Relaxed structures: Li4SrAs2

In Li4SrAs2, every Li atom was replaced by Na, Ag or Au. Each began in the structure of Li4SrAs2, and the atoms and the lattice relaxed within its symmetry.

Li4SrAs2 (R-3m), relaxed in r2SCAN+SOC (our DFT code):
{"group": "R-3m", "cell": {"a": 4.401, "c": 24.046}, "sites": [["As", "6c", 0, 0, 0.2465], ["Li", "6c", 0, 0, 0.1375], ["Li", "6c", 0, 0, 0.4294], ["Sr", "3a", 0, 0, 0]]}

Li4SrAs2 (R-3m), relaxed in LDA (SIESTA):
{"group": "R-3m", "cell": {"a": 4.324, "c": 23.429}, "sites": [["As", "6c", 0, 0, 0.2474], ["Li", "6c", 0, 0, 0.1378], ["Li", "6c", 0, 0, 0.431], ["Sr", "3a", 0, 0, 0]]}

Na4SrAs2 (R-3m), unstable to distortion according to a learned potential, relaxed in r2SCAN+SOC (our DFT code):
{"group": "R-3m", "cell": {"a": 4.946, "c": 25.158}, "sites": [["As", "6c", 0, 0, 0.2577], ["Na", "6c", 0, 0, 0.1381], ["Na", "6c", 0, 0, 0.4101], ["Sr", "3a", 0, 0, 0]]}

Na4SrAs2 (R-3m), unstable to distortion according to a learned potential, relaxed in LDA (SIESTA):
{"group": "R-3m", "cell": {"a": 4.87, "c": 24.438}, "sites": [["As", "6c", 0, 0, 0.2593], ["Na", "6c", 0, 0, 0.1386], ["Na", "6c", 0, 0, 0.4095], ["Sr", "3a", 0, 0, 0]]}

Ag4SrAs2 (R-3m), relaxed in r2SCAN (our DFT code):
{"group": "R-3m", "cell": {"a": 4.576, "c": 24.305}, "sites": [["Ag", "6c", 0, 0, 0.1457], ["Ag", "6c", 0, 0, 0.4309], ["As", "6c", 0, 0, 0.2562], ["Sr", "3a", 0, 0, 0]]}

Ag4SrAs2 (R-3m), relaxed in PBEsol (our DFT code):
{"group": "R-3m", "cell": {"a": 4.518, "c": 23.881}, "sites": [["Ag", "6c", 0, 0, 0.1454], ["Ag", "6c", 0, 0, 0.4312], ["As", "6c", 0, 0, 0.2566], ["Sr", "3a", 0, 0, 0]]}

Ag4SrAs2 (R-3m), relaxed in r2SCAN+SOC (our DFT code):
{"group": "R-3m", "cell": {"a": 4.575, "c": 24.3}, "sites": [["Ag", "6c", 0, 0, 0.1457], ["Ag", "6c", 0, 0, 0.431], ["As", "6c", 0, 0, 0.2562], ["Sr", "3a", 0, 0, 0]]}

Ag4SrAs2 (R-3m), relaxed in LDA (SIESTA):
{"group": "R-3m", "cell": {"a": 4.481, "c": 23.387}, "sites": [["Ag", "6c", 0, 0, 0.1456], ["Ag", "6c", 0, 0, 0.4335], ["As", "6c", 0, 0, 0.2584], ["Sr", "3a", 0, 0, 0]]}

Au4SrAs2 (R-3m), unstable to distortion according to a learned potential, relaxed in r2SCAN+SOC (our DFT code):
{"group": "R-3m", "cell": {"a": 4.533, "c": 24.715}, "sites": [["As", "6c", 0, 0, 0.2549], ["Au", "6c", 0, 0, 0.1495], ["Au", "6c", 0, 0, 0.4213], ["Sr", "3a", 0, 0, 0]]}

Au4SrAs2 (R-3m), unstable to distortion according to a learned potential, relaxed in LDA (SIESTA):
{"group": "R-3m", "cell": {"a": 4.486, "c": 23.479}, "sites": [["As", "6c", 0, 0, 0.2593], ["Au", "6c", 0, 0, 0.1466], ["Au", "6c", 0, 0, 0.4265], ["Sr", "3a", 0, 0, 0]]}
